Relaxed structures: R-3 Te4O9(0001) on P63/mmc MoS2(0001)

1 cell of Te4O9(0001) on 9 of MoS2(0001), with [2-1-10] along [11-20]; the film is strained by +2.4% and +2.4% in the plane and −2.0% along its normal. The learned potential PET-MAD placed the film on the substrate, for up to three pairs of terminations. DFT then relaxed up to 6 Å on each side of the interface, with the rest of the substrate held and the rest of the film rigid, and the same atoms of each slab alone.

The interface (36 Mo, 72 O, 72 S and 32 Te atoms), relaxed in r2SCAN+rVV10:
212
Lattice="9.5243 0 0 -4.7622 8.2483 0 0 0 56" pbc="T T F"
S 1.586 0.918 7.199
S 4.761 0.918 7.199
S 7.936 0.918 7.199
S -0.001 3.667 7.199
S 3.174 3.667 7.199
S 6.348 3.667 7.199
S -1.589 6.417 7.199
S 1.586 6.417 7.199
S 4.761 6.417 7.199
Mo -0.002 1.833 8.755
Mo 3.173 1.833 8.755
Mo 6.347 1.833 8.755
Mo -1.59 4.583 8.755
Mo 1.585 4.583 8.755
Mo 4.76 4.583 8.755
Mo -3.177 7.332 8.755
Mo -0.002 7.332 8.755
Mo 3.173 7.332 8.755
S 1.585 0.918 10.311
S 4.76 0.918 10.311
S 7.935 0.918 10.311
S -0.002 3.668 10.311
S 3.173 3.668 10.311
S 6.348 3.668 10.311
S -1.589 6.417 10.311
S 1.585 6.417 10.311
S 4.76 6.417 10.311
S 0 1.833 13.36
S 3.175 1.833 13.36
S 6.349 1.833 13.36
S -1.587 4.582 13.36
S 1.587 4.582 13.36
S 4.762 4.582 13.36
S -3.175 7.332 13.36
S 0 7.332 13.36
S 3.175 7.332 13.36
Mo 1.587 0.916 14.916
Mo 4.762 0.916 14.916
Mo 7.937 0.916 14.916
Mo 0 3.666 14.916
Mo 3.175 3.666 14.916
Mo 6.349 3.666 14.916
Mo -1.587 6.415 14.916
Mo 1.587 6.415 14.916
Mo 4.762 6.415 14.916
S 0 1.833 16.472
S 3.175 1.833 16.472
S 6.349 1.833 16.472
S -1.587 4.582 16.472
S 1.587 4.582 16.472
S 4.762 4.582 16.472
S -3.175 7.332 16.472
S 0 7.332 16.472
S 3.175 7.332 16.472
S 1.587 0.916 19.562
S 4.762 0.916 19.562
S 7.937 0.916 19.562
S 0 3.666 19.562
S 3.175 3.666 19.562
S 6.349 3.666 19.562
S -1.587 6.415 19.562
S 1.587 6.415 19.562
S 4.762 6.415 19.562
Mo 0 1.833 21.117
Mo 3.175 1.833 21.117
Mo 6.349 1.833 21.117
Mo -1.587 4.582 21.117
Mo 1.587 4.582 21.117
Mo 4.762 4.582 21.117
Mo -3.175 7.332 21.117
Mo 0 7.332 21.117
Mo 3.175 7.332 21.117
S 1.587 0.916 22.673
S 4.762 0.916 22.673
S 7.937 0.916 22.673
S 0 3.666 22.673
S 3.175 3.666 22.673
S 6.349 3.666 22.673
S -1.587 6.415 22.673
S 1.587 6.415 22.673
S 4.762 6.415 22.673
S 0.014 1.83 25.724
S 3.196 1.831 25.724
S 6.37 1.831 25.727
S -1.573 4.58 25.726
S 1.611 4.582 25.729
S 4.78 4.576 25.728
S -3.157 7.323 25.725
S 0.02 7.322 25.731
S 3.189 7.33 25.732
Mo 1.606 0.911 27.273
Mo 4.785 0.912 27.277
Mo 7.952 0.917 27.286
Mo 0.018 3.667 27.275
Mo 3.197 3.662 27.286
Mo 6.367 3.662 27.287
Mo -1.572 6.408 27.285
Mo 1.607 6.41 27.291
Mo 4.779 6.409 27.28
S 0.025 1.84 28.826
S 3.197 1.817 28.826
S 6.362 1.827 28.841
S -1.562 4.574 28.835
S 1.603 4.575 28.843
S 4.78 4.585 28.84
S -3.165 7.33 28.833
S 0.02 7.33 28.839
S 3.196 7.328 28.841
O 7.49 2.361 31.8
O 4.98 3.429 31.802
O -2.368 5.071 31.809
Te 8.63 0.72 32.082
Te 2.987 3.266 32.081
Te -1.525 6.882 32.081
O 2.763 5.166 32.219
O 0.234 6.126 32.219
O 2.328 7.834 32.227
O 4.011 0.579 32.56
O 0.915 2.955 32.559
O 5.165 7.324 32.562
Te 6.542 3.618 32.878
Te 1.775 6.372 33.415
O -0.625 1.199 33.89
O 3.268 2.792 33.889
O -2.069 6.875 33.891
O 6.03 2.133 34.065
O -1.443 3.915 34.069
O 5.513 4.801 34.07
Te 4.45 1.077 34.336
Te 0.265 3.082 34.336
Te 5.38 6.697 34.338
O 1.116 4.947 34.501
O 3.335 6.511 34.505
O 0.871 7.65 34.507
O 0.204 0.722 36.586
O 2.441 2.307 36.594
O -2.067 7.831 36.59
Te 7.688 0.508 36.772
Te 3.274 4.181 36.779
Te -0.865 6.171 36.772
O 7.577 2.413 37.01
O 4.982 3.329 37.009
O -2.458 5.123 37.006
O 5.644 0.271 37.266
O 0.366 4.525 37.263
O 4.087 6.068 37.26
Te 1.777 0.871 37.66
Te 6.544 3.622 38.173
O 2.68 4.212 38.579
O -0.533 6.676 38.57
O 3.193 8.222 38.571
O 3.336 1.172 38.825
O 0.745 2.082 38.823
O -3.508 7.617 38.822
Te 5.041 0.314 39.062
Te 0.632 3.986 39.061
Te 4.419 6.573 39.058
O 5.871 2.192 39.243
O -1.407 3.77 39.245
O 5.624 4.911 39.238
O 2.695 5.082 41.308
O 0.204 6.221 41.305
O 2.441 7.806 41.313
Te 8.036 1.432 41.497
Te 3.897 3.422 41.491
Te -1.836 6.007 41.49
O 0.219 0.58 41.727
O 2.304 2.374 41.725
O -1.947 7.911 41.728
O 5.128 1.776 41.982
O -0.675 3.319 41.978
O 5.644 5.77 41.985
Te 1.777 6.369 42.378
Te 1.781 0.873 42.892
O 7.443 1.462 43.297
O 4.229 3.927 43.288
O -1.569 5.472 43.29
O 1.254 4.867 43.54
O 3.336 6.67 43.544
O 0.744 7.581 43.542
Te 5.394 1.237 43.779
Te -0.343 3.824 43.776
Te 5.041 5.813 43.78
O 3.355 1.02 43.963
O 0.862 2.161 43.957
O -3.653 7.69 43.961
O 7.449 2.342 46.043
O 4.977 3.481 46.041
O -2.324 5.052 46.042
Te 8.631 0.665 46.22
Te 2.932 3.298 46.22
Te -1.462 6.914 46.222
O 2.822 5.198 46.51
O 0.241 6.061 46.505
O 2.278 7.869 46.508
O 4.198 0.544 46.665
O 0.854 3.14 46.665
O 5.042 7.193 46.666
Te 6.54 3.626 47.141
Te 1.78 6.377 47.707
O -0.441 1.162 47.998
O 3.134 2.654 47.996
O -2.12 7.058 48
O 5.985 2.161 48.344
O -1.44 3.875 48.347
O 5.548 4.838 48.342
Te 4.447 1.01 48.486
Te 0.33 3.122 48.485
Te 5.321 6.747 48.487
O 1.158 4.923 48.793
O 3.348 6.559 48.795
O 0.834 7.642 48.792

The strained slab of R-3 Te4O9(0001) alone (72 O and 32 Te atoms), relaxed in r2SCAN+rVV10:
104
Lattice="9.5243 0 0 -4.7622 8.2483 0 0 0 30.24" pbc="T T F"
O 7.478 2.344 6.623
O 4.983 3.453 6.623
O -2.333 5.059 6.623
Te 8.634 0.728 6.914
Te 3.005 3.261 6.913
Te -1.512 6.868 6.914
O 2.766 5.156 7.057
O 0.249 6.128 7.056
O 2.35 7.821 7.056
O 4.014 0.571 7.404
O 0.934 2.946 7.403
O 5.179 7.339 7.403
Te 6.551 3.619 7.696
Te 1.788 6.369 8.254
O -0.623 1.203 8.719
O 3.284 2.791 8.719
O -2.058 6.862 8.719
O 6.034 2.14 8.891
O -1.435 3.911 8.89
O 5.527 4.805 8.89
Te 4.462 1.078 9.173
Te 0.273 3.083 9.172
Te 5.392 6.698 9.172
O 1.124 4.948 9.342
O 3.35 6.504 9.343
O 0.891 7.654 9.343
O 0.213 0.722 11.431
O 2.45 2.307 11.439
O -2.058 7.831 11.435
Te 7.697 0.508 11.617
Te 3.282 4.181 11.624
Te -0.856 6.171 11.617
O 7.586 2.413 11.855
O 4.99 3.329 11.854
O -2.449 5.123 11.851
O 5.652 0.271 12.112
O 0.375 4.525 12.108
O 4.096 6.068 12.105
Te 1.785 0.87 12.505
Te 6.552 3.622 13.018
O 2.689 4.212 13.424
O -0.524 6.676 13.415
O 3.202 8.222 13.416
O 3.345 1.171 13.67
O 0.753 2.082 13.668
O -3.5 7.617 13.667
Te 5.05 0.314 13.907
Te 0.641 3.986 13.906
Te 4.427 6.573 13.903
O 5.88 2.191 14.088
O -1.399 3.77 14.09
O 5.633 4.911 14.083
O 0.213 6.221 16.15
O 2.704 5.081 16.153
O 2.449 7.806 16.158
Te 8.044 1.431 16.342
Te 3.906 3.422 16.336
Te -1.827 6.006 16.336
O 0.228 0.58 16.572
O 2.313 2.374 16.57
O -1.938 7.911 16.573
O 5.137 1.776 16.827
O -0.666 3.318 16.823
O 5.652 5.77 16.83
Te 1.785 6.369 17.223
Te 1.79 0.873 17.737
O 7.451 1.462 18.143
O 4.238 3.927 18.133
O -1.56 5.472 18.135
O 1.262 4.867 18.386
O 3.345 6.67 18.389
O 0.753 7.58 18.387
Te 5.403 1.237 18.624
Te -0.335 3.824 18.621
Te 5.05 5.812 18.626
O 3.363 1.02 18.808
O 0.87 2.161 18.802
O -3.644 7.69 18.806
O 7.458 2.342 20.888
O 4.986 3.481 20.886
O -2.316 5.052 20.887
Te 8.64 0.665 21.065
Te 2.941 3.298 21.065
Te -1.453 6.914 21.067
O 0.25 6.061 21.35
O 2.831 5.198 21.355
O 2.286 7.869 21.353
O 4.207 0.544 21.51
O 0.863 3.14 21.51
O 5.051 7.193 21.511
Te 6.549 3.625 21.986
Te 1.789 6.377 22.552
O -0.432 1.162 22.843
O 3.143 2.654 22.841
O -2.111 7.058 22.845
O 5.994 2.16 23.189
O -1.431 3.875 23.192
O 5.556 4.838 23.187
Te 4.455 1.01 23.331
Te 0.338 3.122 23.33
Te 5.329 6.747 23.332
O 1.166 4.923 23.638
O 3.357 6.559 23.64
O 0.842 7.642 23.637
